Relaxed structures: Al0.4375Ga0.5625As/GaAs0.8125P0.1875 on GaAs(001)

Each layer is strained to the substrate's lattice, and an alloy is one quasirandom cell.

A superlattice of the two layers (Al10As44Ga38P4), relaxed in r2SCAN:
96
Lattice="7.9917 0 0 0 7.9917 0 0 0 33.7093" pbc="T T T"
Al 0.002 4.002 0.712
Ga 3.998 4.042 0.697
Ga 3.997 7.946 0.699
Al 0.002 7.986 0.713
As 2.004 4.003 2.118
As 5.991 4.005 2.117
As 2.002 7.985 2.121
As 5.992 7.981 2.119
Al 2.009 2 3.526
Ga 5.983 1.999 3.526
Ga 2 5.992 3.541
Ga 5.993 5.992 3.544
As 0.002 1.996 4.934
As 3.995 1.998 4.951
As 0.001 5.996 4.954
As 3.996 5.994 4.955
Al -0.001 0.004 6.36
Ga 3.998 0 6.367
Ga -0.001 3.993 6.359
Ga 3.998 3.996 6.366
As 1.995 0.002 7.779
As 5.997 0.004 7.779
As 1.999 3.994 7.781
As 5.994 3.991 7.781
Al 1.999 1.997 9.194
Al 5.992 1.996 9.2
Al 1.997 5.995 9.188
Ga 5.991 5.993 9.19
As 0.001 1.998 10.607
As 3.995 1.999 10.609
As 0.001 5.994 10.605
As 3.993 5.993 10.608
Ga 3.998 -0.001 12.03
Ga 3.998 3.997 12.031
Al 7.991 3.998 12.017
Al 7.991 7.99 12.018
As 1.993 0.002 13.437
As 5.998 0.002 13.438
As 1.992 3.994 13.438
As 5.999 3.994 13.439
Ga 1.998 5.994 14.849
Al 1.994 1.998 14.854
Ga 5.995 1.998 14.861
Ga 5.991 5.994 14.85
As 0.002 1.998 16.279
As 3.992 1.998 16.262
As 3.995 5.994 16.261
As 7.991 5.994 16.258
Ga 3.997 0 17.674
Ga 3.997 3.996 17.674
Ga 7.989 4.008 17.685
Ga 7.989 7.98 17.685
As 2.002 4.006 19.089
As 5.988 4.008 19.091
As 2.002 7.981 19.089
As 5.988 7.98 19.091
Ga 1.995 1.998 20.48
Ga 5.996 1.998 20.48
Ga 2.04 5.994 20.521
Ga 5.951 5.994 20.523
As 0 1.998 21.897
As 3.995 1.998 21.875
As 0 5.994 21.898
P 3.995 5.994 21.878
Ga 3.996 4.041 23.237
Ga 3.996 7.946 23.237
Ga 0 3.998 23.308
Ga 0 7.99 23.308
As 2.024 4.002 24.683
As 5.968 4.002 24.683
As 2.024 7.985 24.683
As 5.968 7.985 24.683
Ga 2.055 1.998 26.09
Ga 5.936 1.998 26.09
Ga 2.049 5.994 26.098
Ga 5.943 5.994 26.098
As 0 1.998 27.454
P 3.996 1.998 27.458
As 0 5.994 27.45
P 3.996 5.994 27.458
Ga 3.996 0 28.778
Ga 3.996 3.996 28.778
Ga 0 4.004 28.858
Ga 0 7.984 28.858
As 2.024 4.005 30.228
As 5.968 4.005 30.228
As 2.024 7.983 30.228
As 5.968 7.983 30.227
Ga 2.011 1.998 31.617
Ga 5.982 1.998 31.617
Ga 2.058 5.994 31.659
Ga 5.934 5.994 31.658
As 0.001 1.998 33.019
As 3.997 1.998 33.041
P 3.997 5.994 33.04
As 7.99 5.994 33.013
